Relaxed point defects in Cu2CdSiTe4 (I-42m)

Each is one defect in a periodic cell, named by the atoms that it adds and removes. Nearby atoms may have rearranged, and its site needn't be the most stable one. Unless it was free, the lattice is the bulk crystal's, which may come from another functional.

One Te vacancy (Cd8Cu16Si8Te31), relaxed in r2SCAN:
63
Lattice="-12.293 0 0 0 -12.293 0 18.4395 18.4395 11.8605" pbc="T T T"
Cd 0.019 -6.115 0.045
Si -3.056 -3.056 0.026
Cd -6.115 0.019 0.045
Te -4.47 -7.782 1.583
Te 1.769 -7.739 1.612
Te -7.782 -4.47 1.583
Te -1.627 -4.432 1.643
Te 1.664 -1.657 1.553
Te -4.432 -1.627 1.643
Te -1.657 1.664 1.553
Te -7.739 1.769 1.612
Cu 3.482 -0.252 2.566
Cu -0.252 3.482 2.566
Cu -3.065 -6.122 2.961
Cu -6.122 -3.065 2.961
Cu 0.027 -3.012 3.03
Cu -3.012 0.027 3.03
Cu 3.204 -6.119 3.063
Cu -6.119 3.204 3.063
Te -4.695 -4.695 4.347
Te 1.426 -4.736 4.329
Te -4.736 1.426 4.329
Te 4.724 -1.458 4.376
Te -1.199 -1.199 4.38
Te -1.458 4.724 4.376
Te 4.663 4.663 4.503
Cd -2.956 -2.956 5.856
Si 6.129 0.022 5.915
Si 0.022 6.129 5.915
Si 6.143 6.143 5.891
Si 0.249 0.249 6.008
Cd 2.145 2.145 5.98
Cd 9.21 3.022 6.004
Cd 3.022 9.21 6.004
Te 4.644 1.472 7.393
Te 1.472 4.644 7.393
Te 7.557 4.754 7.521
Te 4.754 7.557 7.521
Te 10.897 7.561 7.486
Te 7.561 10.897 7.486
Te 10.887 1.402 7.6
Te 1.402 10.887 7.6
Cu 6.101 3.079 8.832
Cu 3.079 6.101 8.832
Cu 12.319 3.114 8.883
Cu 9.244 6.149 8.868
Cu 6.149 9.244 8.868
Cu 12.278 9.19 8.912
Cu 3.114 12.319 8.883
Cu 9.19 12.278 8.912
Te 7.823 7.823 10.229
Te 13.976 7.785 10.238
Te 7.785 13.976 10.238
Te 4.482 4.482 10.258
Te 10.671 4.527 10.271
Te 10.631 10.631 10.259
Te 4.527 10.671 10.271
Te 13.98 13.98 10.275
Cd 6.161 6.161 11.802
Si 9.219 9.219 11.84
Si 15.373 9.247 11.823
Cd 12.304 12.304 11.841
Si 9.247 15.373 11.823
